Relaxed structures: Im-3m Ta(100) on Cmcm MgTi2O5(001)

8 cells of Ta(100) on 5 of MgTi2O5(001), with [011] along [010]; the film is strained by +4.2% and +0.1% in the plane and −2.8% along its normal. The learned potential PET-MAD placed the film on the substrate, for up to three pairs of terminations. DFT then relaxed up to 6 Å on each side of the interface, with the rest of the substrate held and the rest of the film rigid, and the same atoms of each slab alone.

The interface (Mg20O100Ta56Ti40), relaxed in r2SCAN+rVV10:
216
Lattice="0 9.7051 0 -9.329 4.8526 0 0 0 43.2" pbc="T T F"
O -1.865 2.626 6.822
O -7.462 7.479 6.822
O -3.73 7.479 6.822
O -9.328 12.331 6.822
O -5.596 12.331 6.822
Mg -3.732 2.023 6.947
Mg 0 2.023 6.947
Mg -5.598 6.875 6.947
Mg -1.866 6.875 6.947
Mg -7.464 11.728 6.947
O -0.001 0.435 8.038
O -5.599 5.288 8.038
O -1.867 5.288 8.038
O -7.465 10.14 8.038
O -3.733 10.14 8.038
Ti -5.598 3.538 8.516
Ti -1.867 3.538 8.516
Ti -7.464 8.39 8.516
Ti -3.733 8.39 8.516
Ti -0.001 8.39 8.516
O -3.733 3.073 8.673
O -0.002 3.073 8.673
O -5.599 7.925 8.673
O -1.867 7.925 8.673
O -7.465 12.778 8.673
O -1.866 1.778 9.849
O -7.464 6.631 9.849
O -3.732 6.631 9.849
O -0.001 6.631 9.849
O -5.598 11.483 9.849
Ti -9.327 6.115 9.916
Ti -5.595 6.115 9.916
Ti -1.863 6.115 9.916
Ti -7.461 10.968 9.916
Ti -3.729 10.968 9.916
O -5.597 4.399 10.361
O -1.865 4.399 10.361
O -7.463 9.252 10.361
O -3.731 9.252 10.361
O 0.001 9.252 10.361
O -3.732 2.116 11.721
O 0 2.116 11.721
Mg -5.597 2.945 11.721
Mg -1.866 2.945 11.721
O -5.597 6.968 11.721
O -1.866 6.968 11.721
Mg -7.463 7.798 11.721
Mg -3.732 7.798 11.721
Mg 0 7.798 11.721
O -7.463 11.821 11.721
O -5.597 4.396 13.081
O -1.866 4.396 13.081
O -7.463 9.249 13.081
O -3.732 9.249 13.081
O 0 9.249 13.081
Ti 0 1.293 13.547
Ti -5.597 6.145 13.547
Ti -1.866 6.145 13.547
Ti -7.463 10.998 13.547
Ti -3.732 10.998 13.547
O -1.866 1.808 13.591
O -7.463 6.661 13.591
O -3.732 6.661 13.591
O 0 6.661 13.591
O -5.597 11.513 13.591
O -3.732 3.044 14.835
O 0 3.044 14.835
O -5.597 7.897 14.835
O -1.866 7.897 14.835
O -7.463 12.749 14.835
Ti -5.597 3.56 14.88
Ti -1.866 3.56 14.88
Ti -7.463 8.412 14.88
Ti -3.732 8.412 14.88
Ti 0 8.412 14.88
O 0 0.456 15.345
O -5.597 5.309 15.345
O -1.866 5.309 15.345
O -7.463 10.161 15.345
O -3.732 10.161 15.345
Mg 0 1.907 16.705
O -1.866 2.737 16.705
Mg -5.597 6.76 16.705
Mg -1.866 6.76 16.705
O -7.463 7.589 16.705
O -3.732 7.589 16.705
O 0 7.589 16.705
Mg -7.463 11.612 16.705
Mg -3.732 11.613 16.705
O -5.597 12.442 16.705
O 0 0.456 18.065
O -5.597 5.309 18.065
O -1.866 5.309 18.065
O -7.463 10.161 18.065
O -3.732 10.161 18.065
Ti -5.597 3.56 18.531
Ti -1.866 3.56 18.531
Ti -7.463 8.412 18.531
Ti -3.732 8.412 18.531
Ti 0 8.412 18.531
O -3.732 3.044 18.575
O 0 3.044 18.575
O -5.597 7.897 18.575
O -1.866 7.897 18.575
O -7.463 12.749 18.575
O -1.866 1.808 19.82
O -7.463 6.661 19.82
O -3.732 6.661 19.82
O 0 6.661 19.82
O -5.597 11.513 19.82
Ti 0 1.293 19.864
Ti -5.597 6.145 19.864
Ti -1.866 6.145 19.864
Ti -7.463 10.998 19.864
Ti -3.732 10.998 19.864
O -5.597 4.396 20.33
O -1.866 4.396 20.33
O -7.463 9.249 20.33
O -3.732 9.249 20.33
O 0 9.249 20.33
Mg -3.767 7.798 21.648
Mg -9.291 12.651 21.648
Mg -5.593 2.917 21.654
Mg -1.865 2.926 21.701
O -5.623 6.923 21.71
O -1.865 7.002 21.698
Mg -7.464 7.772 21.654
O -7.433 11.775 21.712
O -3.743 2.113 21.761
O -9.315 6.968 21.76
O -5.814 4.317 23.046
O -7.24 9.175 23.045
O -3.867 9.331 23.009
O -9.195 14.187 23.005
O -1.864 4.362 23.07
Ti -1.862 6.061 23.436
Ti -5.623 6.007 23.473
O -3.767 6.625 23.505
Ti -7.43 10.865 23.478
O -9.288 11.48 23.501
Ti -0.01 1.352 23.629
O -1.863 1.849 23.644
Ti -3.716 11.053 23.629
O -7.412 6.636 23.731
O -5.638 11.488 23.735
Ti -3.644 8.308 24.583
Ti -0.082 8.309 24.579
O -1.862 7.785 24.809
O -3.799 3.187 24.947
Ti -5.727 3.488 24.88
O -9.25 8.034 24.944
Ti -7.32 8.337 24.872
Ti -1.861 3.522 25.024
O -1.844 5.41 25.33
O -5.425 8.026 25.326
O -7.627 12.871 25.307
O -0.341 0.425 25.439
O -5.45 5.379 25.369
O -3.361 10.129 25.438
O -7.604 10.224 25.375
Ta -1.845 1.221 26.823
Ta -1.843 6.799 26.787
Ta -4.157 4.007 26.918
Ta -6.122 6.597 26.902
Ta -8.878 8.857 26.913
Ta -6.917 11.447 26.896
Ta -8.776 13.789 27.042
Ta -4.237 8.946 27.05
Ta -1.853 3.974 28.433
Ta -6.435 4.1 28.579
Ta -8.762 6.54 28.567
Ta -4.079 6.513 28.569
Ta -6.595 8.952 28.594
Ta -1.844 8.977 28.638
Ta -8.948 11.362 28.579
Ta -4.272 11.389 28.56
Ta -4.162 4.056 30.129
Ta -8.877 8.913 30.142
Ta -1.857 1.677 30.176
Ta -6.497 6.512 30.163
Ta -1.851 6.492 30.195
Ta -4.21 8.982 30.202
Ta -6.528 11.364 30.168
Ta -8.818 13.829 30.204
Ta -6.517 4.083 31.78
Ta -1.852 4.083 31.78
Ta -8.849 6.509 31.78
Ta -4.185 6.509 31.78
Ta -6.517 8.936 31.78
Ta -1.852 8.936 31.78
Ta -8.849 11.362 31.78
Ta -4.185 11.362 31.78
Ta -1.852 1.656 33.408
Ta -4.184 4.082 33.408
Ta -6.517 6.508 33.408
Ta -1.852 6.508 33.408
Ta -8.849 8.935 33.408
Ta -4.184 8.935 33.408
Ta -6.517 11.361 33.408
Ta -8.849 13.787 33.408
Ta -6.521 4.08 35.052
Ta -1.856 4.08 35.052
Ta -8.853 6.506 35.052
Ta -4.188 6.506 35.052
Ta -6.521 8.933 35.052
Ta -1.856 8.933 35.052
Ta -8.853 11.359 35.052
Ta -4.188 11.359 35.052
Ta -1.858 1.653 36.436
Ta -4.19 4.079 36.436
Ta -6.522 6.506 36.436
Ta -1.858 6.506 36.436
Ta -8.854 8.932 36.436
Ta -4.19 8.932 36.436
Ta -6.522 11.358 36.436
Ta -8.854 13.785 36.436

The strained slab of Im-3m Ta(100) alone (Ta56), relaxed in r2SCAN+rVV10:
56
Lattice="0 9.7051 0 -9.329 4.8526 0 0 0 22.4" pbc="T T F"
Ta -1.782 1.665 6.538
Ta -4.113 4.091 6.538
Ta -6.446 6.517 6.538
Ta -1.782 6.516 6.538
Ta -8.779 8.944 6.538
Ta -4.115 8.942 6.538
Ta -6.447 11.369 6.538
Ta -8.779 13.796 6.538
Ta -6.446 4.091 7.925
Ta -1.781 4.091 7.926
Ta -8.778 6.517 7.925
Ta -4.114 6.517 7.926
Ta -6.446 8.944 7.926
Ta -1.782 8.944 7.925
Ta -8.778 11.37 7.925
Ta -4.114 11.37 7.925
Ta -1.78 1.665 9.546
Ta -4.113 4.092 9.546
Ta -6.445 6.518 9.546
Ta -1.78 6.518 9.546
Ta -8.777 8.944 9.546
Ta -4.112 8.944 9.546
Ta -6.444 11.37 9.546
Ta -8.777 13.797 9.545
Ta -6.444 4.092 11.197
Ta -1.779 4.092 11.197
Ta -8.776 6.518 11.197
Ta -4.112 6.518 11.197
Ta -6.444 8.944 11.197
Ta -1.779 8.944 11.197
Ta -8.776 11.371 11.197
Ta -4.112 11.371 11.197
Ta -1.779 1.665 12.825
Ta -4.111 4.091 12.825
Ta -6.444 6.517 12.825
Ta -1.779 6.517 12.825
Ta -8.776 8.944 12.825
Ta -4.111 8.944 12.825
Ta -6.444 11.37 12.825
Ta -8.776 13.796 12.825
Ta -6.448 4.089 14.469
Ta -1.783 4.089 14.469
Ta -8.78 6.515 14.469
Ta -4.115 6.515 14.469
Ta -6.448 8.941 14.469
Ta -1.783 8.941 14.469
Ta -8.78 11.368 14.469
Ta -4.115 11.368 14.469
Ta -1.785 1.662 15.853
Ta -4.117 4.088 15.853
Ta -6.449 6.514 15.853
Ta -1.785 6.514 15.853
Ta -8.781 8.941 15.853
Ta -4.117 8.941 15.853
Ta -6.449 11.367 15.853
Ta -8.781 13.793 15.853

The interface (Mg20O100Ta56Ti40), relaxed in r2SCAN+rVV10:
216
Lattice="0 9.7051 0 -9.329 4.8526 0 0 0 43.2" pbc="T T F"
O -5.598 4.427 6.602
O -1.867 4.427 6.602
O -7.464 9.279 6.602
O -3.732 9.279 6.602
O -0.001 9.279 6.602
O -1.866 1.772 7.082
O -7.463 6.624 7.082
O -3.731 6.624 7.082
O 0 6.624 7.082
O -5.597 11.477 7.082
Ti -0.002 1.22 7.252
Ti -5.599 6.073 7.252
Ti -1.867 6.073 7.252
Ti -7.465 10.925 7.252
Ti -3.733 10.925 7.252
O -3.732 3.031 8.342
O 0 3.031 8.342
Ti -5.599 3.481 8.264
Ti -1.867 3.481 8.264
O -5.598 7.883 8.342
O -1.866 7.883 8.342
Ti -7.465 8.333 8.264
Ti -3.733 8.333 8.264
Ti -0.001 8.333 8.264
O -7.463 12.736 8.342
O -0.001 0.427 8.89
O -5.599 5.279 8.89
O -1.867 5.279 8.89
O -7.465 10.132 8.89
O -3.733 10.132 8.89
Mg 0 1.929 10.248
O -1.865 2.743 10.196
Mg -5.598 6.782 10.248
Mg -1.866 6.782 10.248
O -7.463 7.596 10.196
O -3.731 7.596 10.196
O 0 7.596 10.196
Mg -7.464 11.634 10.248
Mg -3.732 11.634 10.248
O -5.597 12.448 10.196
O 0 0.456 11.572
O -5.597 5.309 11.572
O -1.866 5.309 11.572
O -7.463 10.161 11.572
O -3.732 10.161 11.572
Ti -5.597 3.56 12.038
Ti -1.866 3.56 12.038
Ti -7.463 8.412 12.038
Ti -3.732 8.412 12.038
Ti 0 8.412 12.038
O -3.732 3.044 12.082
O 0 3.044 12.082
O -5.597 7.897 12.082
O -1.866 7.897 12.082
O -7.463 12.749 12.082
O -1.866 1.808 13.327
O -7.463 6.661 13.327
O -3.732 6.661 13.327
O 0 6.661 13.327
O -5.597 11.513 13.327
Ti 0 1.293 13.371
Ti -5.597 6.145 13.371
Ti -1.866 6.145 13.371
Ti -7.463 10.998 13.371
Ti -3.732 10.998 13.371
O -5.597 4.396 13.837
O -1.866 4.396 13.837
O -7.463 9.249 13.837
O -3.732 9.249 13.837
O 0 9.249 13.837
O -3.732 2.116 15.197
O 0 2.116 15.197
Mg -5.597 2.945 15.197
Mg -1.866 2.945 15.197
O -5.597 6.968 15.197
O -1.866 6.968 15.197
Mg -7.463 7.798 15.197
Mg -3.732 7.798 15.197
Mg 0 7.798 15.197
O -7.463 11.821 15.197
O -5.597 4.396 16.556
O -1.866 4.396 16.556
O -7.463 9.249 16.556
O -3.732 9.249 16.556
O 0 9.249 16.556
Ti 0 1.293 17.022
Ti -5.597 6.145 17.022
Ti -1.866 6.145 17.022
Ti -7.463 10.998 17.022
Ti -3.732 10.998 17.022
O -1.866 1.808 17.066
O -7.463 6.661 17.066
O -3.732 6.661 17.066
O 0 6.661 17.066
O -5.597 11.513 17.066
O -3.732 3.044 18.311
O 0 3.044 18.311
O -5.597 7.897 18.311
O -1.866 7.897 18.311
O -7.463 12.749 18.311
Ti -5.597 3.56 18.355
Ti -1.866 3.56 18.355
Ti -7.463 8.412 18.355
Ti -3.732 8.412 18.355
Ti 0 8.412 18.355
O 0 0.456 18.821
O -5.597 5.309 18.821
O -1.866 5.309 18.821
O -7.463 10.161 18.821
O -3.732 10.161 18.821
Mg -0.008 1.92 20.162
O -1.866 2.767 20.206
Mg -1.865 6.732 20.189
Mg -5.611 6.757 20.175
O -7.469 7.615 20.209
O -3.732 7.557 20.199
Mg -7.448 11.61 20.175
Mg -3.723 11.625 20.163
O -9.327 12.409 20.198
O -5.591 12.467 20.209
O -0.03 0.407 21.494
O -3.699 10.114 21.496
O -5.646 5.348 21.593
O -1.864 5.345 21.643
O -7.413 10.2 21.594
Ti -5.589 3.587 21.995
Ti -1.865 3.586 22.014
Ti -7.47 8.439 21.995
Ti -3.729 8.355 21.996
Ti -0.001 8.355 21.995
O -3.725 3.076 22.056
O -0.005 3.076 22.056
O -5.607 7.91 22.08
O -1.865 7.867 22.107
O -7.451 12.761 22.08
Ti -0.014 1.219 23.224
O -1.864 1.795 23.234
Ti -3.715 10.925 23.224
O -7.532 6.699 23.282
O -5.526 11.551 23.287
Ti -5.647 6.196 23.368
Ti -1.865 6.157 23.446
O -3.768 6.642 23.427
Ti -7.411 11.048 23.368
O -9.291 11.492 23.43
O -3.778 9.219 23.776
O -9.281 14.069 23.773
O -1.866 4.406 23.942
O -5.543 4.484 23.884
O -7.515 9.335 23.886
Mg -1.859 2.721 25.023
Mg -5.239 2.946 24.992
Mg -7.818 7.795 24.991
Mg -3.892 7.827 25.103
Mg -9.168 12.68 25.104
O -0.06 1.748 25.208
O -5.819 7.274 25.231
O -1.867 7.336 25.217
O -3.663 11.463 25.215
O -7.239 12.126 25.234
Ta -9.064 5.687 27.03
Ta -3.991 10.534 27.027
Ta -1.865 7.971 27.123
Ta -6.207 7.878 27.169
Ta -6.848 12.735 27.168
Ta -4.228 5.426 27.43
Ta -8.839 10.268 27.412
Ta -1.862 3.272 27.753
Ta -4.355 3.043 28.732
Ta -6.608 5.514 28.674
Ta -8.706 7.896 28.735
Ta -4.124 7.984 28.707
Ta -6.456 10.369 28.673
Ta -1.865 10.389 28.732
Ta -8.935 12.822 28.701
Ta -1.863 5.662 28.856
Ta -8.854 5.523 30.347
Ta -4.203 10.378 30.348
Ta -6.579 12.808 30.341
Ta -4.241 5.524 30.377
Ta -6.483 7.949 30.351
Ta -1.858 7.998 30.371
Ta -8.821 10.374 30.373
Ta -1.865 3.108 30.46
Ta -4.195 3.101 31.98
Ta -6.527 5.527 31.98
Ta -1.863 5.527 31.98
Ta -8.86 7.953 31.98
Ta -4.195 7.953 31.98
Ta -6.527 10.38 31.98
Ta -1.863 10.38 31.98
Ta -8.86 12.806 31.98
Ta -1.863 3.1 33.609
Ta -8.86 5.526 33.609
Ta -4.195 5.526 33.609
Ta -6.527 7.952 33.609
Ta -1.863 7.952 33.609
Ta -8.86 10.379 33.609
Ta -4.195 10.379 33.609
Ta -6.527 12.805 33.609
Ta -4.199 3.098 35.252
Ta -6.531 5.524 35.252
Ta -1.867 5.524 35.252
Ta -8.864 7.95 35.252
Ta -4.199 7.95 35.252
Ta -6.531 10.377 35.252
Ta -1.867 10.377 35.252
Ta -8.864 12.803 35.252
Ta -1.868 3.097 36.637
Ta -8.865 5.523 36.637
Ta -4.2 5.524 36.637
Ta -6.533 7.95 36.637
Ta -1.868 7.95 36.637
Ta -8.865 10.376 36.637
Ta -4.2 10.376 36.637
Ta -6.533 12.802 36.637
